Relaxed surfaces of CaPdHg5 (P4/mmm)

Miller indices refer to the conventional cell with roughly a = 4.8 Å, c = 7.2 Å. A slab's termination, or an adsorbate's site, needn't be the most stable one. Unless it was free, the lattice is the bulk crystal's, which may come from another functional.

A (100) slab (6 Ca, 30 Hg and 6 Pd atoms), relaxed in r2SCAN:
42
Lattice="4.7864 0 0 0 14.5797 0 0 0 29.3793" pbc="T T F"
Hg 0 5.044 7.59
Hg 2.393 7.29 7.65
Hg 0 9.536 7.59
Hg 2.393 2.105 9.571
Hg 2.393 12.475 9.571
Ca 0 0 9.9
Pd 0 3.544 9.906
Pd 0 11.036 9.906
Ca 0 7.29 9.973
Hg 2.393 5.04 10.173
Hg 2.393 9.539 10.173
Hg 2.393 0 12.202
Hg 0 2.128 12.281
Hg 0 5.13 12.323
Hg 0 9.45 12.323
Hg 0 12.452 12.281
Hg 2.393 7.29 12.394
Hg 2.393 2.143 14.62
Hg 2.393 12.437 14.62
Ca 0 0 14.684
Pd 0 3.645 14.69
Ca 0 7.29 14.696
Pd 0 10.935 14.69
Hg 2.393 5.147 14.759
Hg 2.393 9.433 14.759
Hg 2.393 0 16.985
Hg 0 2.16 17.056
Hg 0 5.162 17.099
Hg 0 9.417 17.099
Hg 0 12.42 17.056
Hg 2.393 7.29 17.178
Hg 2.393 2.249 19.206
Hg 2.393 12.33 19.206
Ca 0 0 19.406
Pd 0 3.746 19.474
Ca 0 7.29 19.479
Pd 0 10.834 19.474
Hg 2.393 5.185 19.808
Hg 2.393 9.395 19.808
Hg 2.393 0 21.729
Hg 0 2.246 21.79
Hg 0 12.334 21.79

A (100) slab (3 Ca, 15 Hg and 3 Pd atoms), relaxed in r2SCAN with the first 7 atoms held:
21
Lattice="4.7864 0 0 0 7.2898 0 0 0 26.9861" pbc="T T F"
Ca 0 0 12.296
Hg 2.393 2.147 12.296
Pd 0 3.645 12.296
Hg 2.393 5.143 12.296
Hg 2.393 0 14.69
Hg 0 2.147 14.69
Hg 0 5.143 14.69
Hg 2.393 2.15 7.386
Hg 2.393 5.14 7.386
Ca 0 0 7.597
Pd 0 3.645 7.582
Hg 2.393 0 9.876
Hg 0 2.141 9.919
Hg 0 5.149 9.919
Hg 2.393 2.165 16.956
Hg 2.393 5.125 16.956
Ca 0 0 17.089
Pd 0 3.645 17.128
Hg 2.393 0 19.4
Hg 0 2.118 19.542
Hg 0 5.172 19.542

A (112) slab (5 Ca, 25 Hg and 5 Pd atoms), relaxed in r2SCAN:
35
Lattice="6.769 0 0 0 9.9479 0 0 0 25.3823" pbc="T T F"
Hg 1.521 2.665 7.39
Hg 5.248 2.665 7.39
Hg 3.385 5.43 7.63
Ca 0 5.552 7.845
Hg 1.838 8.28 7.796
Hg 4.931 8.28 7.796
Pd 3.385 0.736 7.981
Hg 1.573 0.37 10.002
Hg 5.196 0.37 10.002
Pd 0 7.945 9.981
Ca 3.385 3.016 10.219
Hg 0 3.232 10.364
Hg 1.75 5.781 10.407
Hg 5.019 5.781 10.407
Hg 1.676 7.962 12.381
Hg 5.093 7.962 12.381
Ca 0 0.736 12.691
Hg 3.385 0.736 12.691
Pd 3.385 5.71 12.691
Hg 1.676 3.458 13.001
Hg 5.093 3.458 13.001
Hg 1.75 5.639 14.975
Hg 5.019 5.639 14.975
Hg 0 8.188 15.018
Ca 3.385 8.404 15.164
Hg 1.573 1.102 15.38
Hg 5.196 1.102 15.38
Pd 0 3.475 15.401
Pd 3.385 0.736 17.401
Ca 0 5.868 17.537
Hg 1.838 3.14 17.586
Hg 4.931 3.14 17.586
Hg 3.385 5.99 17.752
Hg 1.521 8.755 17.992
Hg 5.248 8.755 17.992

A (102) slab (8 Ca, 40 Hg and 8 Pd atoms), relaxed in r2SCAN:
56
Lattice="9.5729 0 0 0 12.0325 0 0 0 26.6193" pbc="T T F"
Hg 2.393 10.084 7.846
Hg 2.393 1.115 8.275
Hg 7.18 1.11 8.275
Hg 0.055 5.098 8.514
Hg 4.732 5.098 8.514
Hg 4.859 11.457 9.039
Hg 9.5 11.457 9.039
Pd 4.79 2.355 9.162
Pd 9.569 2.355 9.162
Ca 0.095 8.254 9.153
Ca 4.692 8.254 9.153
Hg 7.18 3.53 9.973
Hg 2.393 3.382 10.116
Hg 7.18 9.757 10.31
Hg 7.18 6.602 10.427
Hg 2.393 6.374 10.608
Hg 2.393 9.35 10.952
Hg 4.97 1.18 11.637
Hg 9.389 1.18 11.637
Pd 4.821 10.397 11.73
Pd 9.539 10.397 11.73
Ca 4.817 4.406 11.857
Ca 9.543 4.406 11.857
Hg 4.891 7.581 12.214
Hg 9.468 7.581 12.214
Hg 7.18 11.33 12.936
Hg 2.393 11.424 12.969
Hg 2.393 2.431 13.12
Hg 7.18 2.594 13.499
Hg 7.18 5.633 13.65
Hg 2.393 5.728 13.684
Hg 0.104 9.477 14.405
Hg 4.682 9.477 14.405
Ca 0.03 0.619 14.762
Ca 4.756 0.619 14.762
Pd 0.034 6.661 14.889
Pd 4.752 6.661 14.889
Hg 0.184 3.845 14.982
Hg 4.602 3.845 14.982
Hg 7.18 7.707 15.667
Hg 7.18 10.684 16.011
Hg 2.393 10.456 16.193
Hg 2.393 7.301 16.309
Hg 7.18 1.643 16.503
Hg 2.393 1.495 16.646
Pd 0.003 2.67 17.457
Pd 4.783 2.67 17.457
Ca 4.881 8.804 17.466
Ca 9.478 8.804 17.466
Hg 0.073 5.6 17.581
Hg 4.714 5.6 17.581
Hg 4.841 11.96 18.106
Hg 9.518 11.96 18.106
Hg 2.393 3.916 18.344
Hg 7.18 3.91 18.345
Hg 7.18 6.974 18.773

A (101) slab (8 Ca, 40 Hg and 8 Pd atoms), relaxed in r2SCAN:
56
Lattice="4.7864 0 0 0 17.4415 0 0 0 31.0243" pbc="T T F"
Ca 0 0.302 7.777
Hg 0 14.496 8.085
Hg 2.393 2.228 8.255
Hg 0 5.542 8.387
Hg 2.393 10.565 9.168
Hg 2.393 16.495 9.447
Pd 0 3.012 9.489
Hg 2.393 7.392 9.561
Pd 0 12.072 9.588
Hg 2.393 13.42 9.989
Hg 0 9.231 10.535
Hg 2.393 4.137 10.552
Hg 0 0.551 10.8
Ca 0 14.866 11.472
Ca 0 6.145 11.566
Hg 0 11.734 12.307
Hg 0 3.029 12.39
Hg 2.393 16.68 12.656
Hg 2.393 7.798 12.878
Pd 0 9.123 13.404
Hg 2.393 13.58 13.42
Pd 0 0.48 13.594
Hg 2.393 4.759 13.644
Hg 2.393 10.488 14.165
Hg 2.393 1.678 14.401
Hg 0 15.321 14.632
Hg 0 6.557 14.778
Ca 0 12.209 15.462
Ca 0 3.445 15.562
Hg 0 9.097 16.246
Hg 0 0.333 16.392
Hg 2.393 13.976 16.623
Hg 2.393 5.166 16.86
Hg 2.393 10.895 17.381
Pd 0 15.174 17.431
Hg 2.393 2.074 17.605
Pd 0 6.531 17.62
Hg 2.393 7.856 18.146
Hg 2.393 16.416 18.368
Hg 0 12.625 18.634
Hg 0 3.92 18.717
Ca 0 9.509 19.458
Ca 0 0.788 19.553
Hg 0 15.103 20.224
Hg 0 6.423 20.489
Hg 2.393 11.517 20.472
Hg 2.393 2.234 21.035
Pd 0 3.582 21.437
Hg 2.393 8.262 21.464
Pd 0 12.642 21.535
Hg 2.393 16.6 21.577
Hg 2.393 5.089 21.856
Hg 0 10.112 22.637
Hg 2.393 13.426 22.769
Hg 0 1.158 22.94
Ca 0 15.352 23.247

A (100) slab with H added as an adsorbate (4 Ca, 1 H, 20 Hg and 4 Pd atoms), relaxed in RPBE with the first 17 atoms held:
29
Lattice="4.9921 0 0 0 14.9216 0 0 0 25.0041" pbc="T T F"
Hg 2.496 7.461 3.021
Hg 0 3.744 5.898
Hg 0 11.177 5.898
Hg 2.496 2.163 8.628
Hg 2.496 5.296 8.636
Hg 2.496 9.626 8.636
Hg 2.496 12.758 8.628
Pd 0 3.729 8.76
Pd 0 11.192 8.76
Ca 0 0 8.989
Ca 0 7.461 8.992
Hg 2.496 0 11.251
Hg 0 2.232 11.252
Hg 0 5.228 11.252
Hg 2.496 7.461 11.253
Hg 0 9.693 11.252
Hg 0 12.689 11.252
Ca 0 0.012 13.527
Ca 0 7.412 13.584
Hg 2.496 2.277 13.689
Pd 0 11.206 13.738
Pd 0 3.886 13.826
Hg 2.496 9.657 13.854
Hg 2.496 12.793 13.896
Hg 2.496 5.497 14.008
H 0 5.209 14.819
Hg 0 2.169 16.283
Hg 0 11.165 16.595
Hg 2.496 14.492 19.809

A (100) slab with H added as an adsorbate (4 Ca, 1 H, 20 Hg and 4 Pd atoms), relaxed in RPBE with the first 17 atoms held:
29
Lattice="4.9921 0 0 0 14.9216 0 0 0 25.0041" pbc="T T F"
Hg 2.496 7.461 3.021
Hg 0 3.744 5.898
Hg 0 11.177 5.898
Hg 2.496 2.163 8.628
Hg 2.496 5.296 8.636
Hg 2.496 9.626 8.636
Hg 2.496 12.758 8.628
Pd 0 3.729 8.76
Pd 0 11.192 8.76
Ca 0 0 8.989
Ca 0 7.461 8.992
Hg 2.496 0 11.251
Hg 0 2.232 11.252
Hg 0 5.228 11.252
Hg 2.496 7.461 11.253
Hg 0 9.693 11.252
Hg 0 12.689 11.252
Ca 0 0.031 13.523
Hg 2.498 2.298 13.649
Ca 0.063 7.427 13.572
Pd 0.026 11.215 13.737
Pd 4.98 3.852 13.814
Hg 2.535 9.672 13.844
Hg 2.506 12.809 13.906
Hg 2.627 5.534 14.097
H 0.52 5.187 14.683
Hg 4.962 2.223 16.29
Hg 0.028 11.157 16.594
Hg 2.475 14.512 19.766

A (100) slab with H added as an adsorbate (4 Ca, 1 H, 20 Hg and 4 Pd atoms), relaxed in RPBE with the first 17 atoms held:
29
Lattice="4.9921 0 0 0 14.9216 0 0 0 25.0041" pbc="T T F"
Hg 2.496 7.461 3.021
Hg 0 3.744 5.898
Hg 0 11.177 5.898
Hg 2.496 2.163 8.628
Hg 2.496 5.296 8.636
Hg 2.496 9.626 8.636
Hg 2.496 12.758 8.628
Pd 0 3.729 8.76
Pd 0 11.192 8.76
Ca 0 0 8.989
Ca 0 7.461 8.992
Hg 2.496 0 11.251
Hg 0 2.232 11.252
Hg 0 5.228 11.252
Hg 2.496 7.461 11.253
Hg 0 9.693 11.252
Hg 0 12.689 11.252
Ca 0 0.002 13.539
Ca 0 7.461 13.59
Pd 0 3.717 13.747
Pd 0 11.206 13.746
Hg 2.496 5.171 13.842
Hg 2.496 9.765 13.842
Hg 2.496 2.107 13.931
Hg 2.496 12.82 13.931
H 2.496 7.513 14.088
Hg 0 3.704 16.608
Hg 0 11.219 16.607
Hg 2.496 0.001 19.519

A (100) slab (4 Ca, 20 Hg and 4 Pd atoms), relaxed in RPBE with the first 17 atoms held:
28
Lattice="4.9921 0 0 0 14.9216 0 0 0 25.0041" pbc="T T F"
Hg 2.496 7.461 3.021
Hg 0 3.744 5.898
Hg 0 11.177 5.898
Hg 2.496 2.163 8.628
Hg 2.496 5.296 8.636
Hg 2.496 9.626 8.636
Hg 2.496 12.758 8.628
Pd 0 3.729 8.76
Pd 0 11.192 8.76
Ca 0 0 8.989
Ca 0 7.461 8.992
Hg 2.496 0 11.251
Hg 0 2.232 11.252
Hg 0 5.228 11.252
Hg 2.496 7.461 11.253
Hg 0 9.693 11.252
Hg 0 12.689 11.252
Ca 0.002 0 13.515
Ca 0.005 7.46 13.511
Pd 4.989 3.736 13.74
Pd 0.002 11.196 13.735
Hg 2.492 2.167 13.884
Hg 2.496 5.303 13.897
Hg 2.499 9.627 13.895
Hg 2.497 12.763 13.887
Hg 4.986 3.729 16.595
Hg 0.002 11.216 16.597
Hg 2.471 14.881 19.517
